Relaxed structures: Fm-3m Pd(100) on I4/mmm NbGa3(001)

2 cells of Pd(100) on 1 of NbGa3(001), with [010] along [100]; the film is strained by −3.0% and −3.0% in the plane and +4.4% along its normal. The learned potential PET-MAD placed the film on the substrate, for up to three pairs of terminations. DFT then relaxed up to 6 Å on each side of the interface, with the rest of the substrate held and the rest of the film rigid, and the same atoms of each slab alone.

The interface (Ga9Nb3Pd12), relaxed in r2SCAN+rVV10:
24
Lattice="3.7789 0 0 0 3.7789 0 0 0 38.4" pbc="T T F"
Ga 1.885 0.005 7.606
Ga 0.001 1.897 7.619
Ga 1.895 1.889 9.779
Nb 0.003 3.777 9.94
Ga 1.891 0.002 12.04
Ga 0.003 1.89 12.039
Ga 0.002 0.001 14.239
Nb 1.892 1.89 14.241
Ga 1.892 0.002 16.426
Ga 0.002 1.891 16.426
Nb 0.002 0.002 18.578
Ga 1.892 1.892 18.921
Pd 1.892 0.003 20.72
Pd 0.003 1.893 20.72
Pd 0.002 0.004 22.788
Pd 1.892 1.893 22.783
Pd 1.892 0.004 24.829
Pd 0.002 1.893 24.829
Pd 0.001 0.003 26.874
Pd 1.891 1.893 26.874
Pd 3.776 1.887 28.899
Pd 1.886 3.776 28.899
Pd 1.885 1.887 30.914
Pd 3.775 3.777 30.914

The strained slab of Fm-3m Pd(100) alone (Pd12), relaxed in r2SCAN+rVV10:
12
Lattice="3.7789 0 0 0 3.7789 0 0 0 24" pbc="T T F"
Pd 1.891 0.008 6.882
Pd 0.002 1.898 6.882
Pd 0.001 0.009 8.912
Pd 1.891 1.898 8.912
Pd 1.89 0.009 10.965
Pd 0.001 1.898 10.965
Pd 0 0.009 13.005
Pd 1.89 1.898 13.005
Pd 1.885 0.003 15.03
Pd 3.775 1.892 15.03
Pd 3.774 0.003 17.046
Pd 1.884 1.893 17.046

The interface (Ga9Nb3Pd12), relaxed in r2SCAN+rVV10:
24
Lattice="3.7789 0 0 0 3.7789 0 0 0 38.4" pbc="T T F"
Ga 0.009 3.773 7.656
Nb 1.894 1.888 8.131
Ga 0.004 1.89 10.166
Ga 1.894 3.778 10.165
Ga 1.893 1.888 12.281
Nb 0.002 3.778 12.419
Ga 0.003 1.889 14.533
Ga 1.892 3.778 14.533
Ga 0.003 3.778 16.696
Nb 1.892 1.889 16.768
Ga 0.003 1.889 18.89
Ga 1.893 3.778 18.89
Pd 0.003 3.778 20.637
Pd 1.893 1.888 20.674
Pd 0.003 1.888 22.723
Pd 1.893 3.778 22.723
Pd 1.893 1.888 24.765
Pd 0.004 3.778 24.801
Pd 0.003 1.888 26.826
Pd 1.893 3.777 26.826
Pd 1.888 1.882 28.851
Pd 3.778 3.771 28.851
Pd 3.777 1.882 30.866
Pd 1.887 3.771 30.866
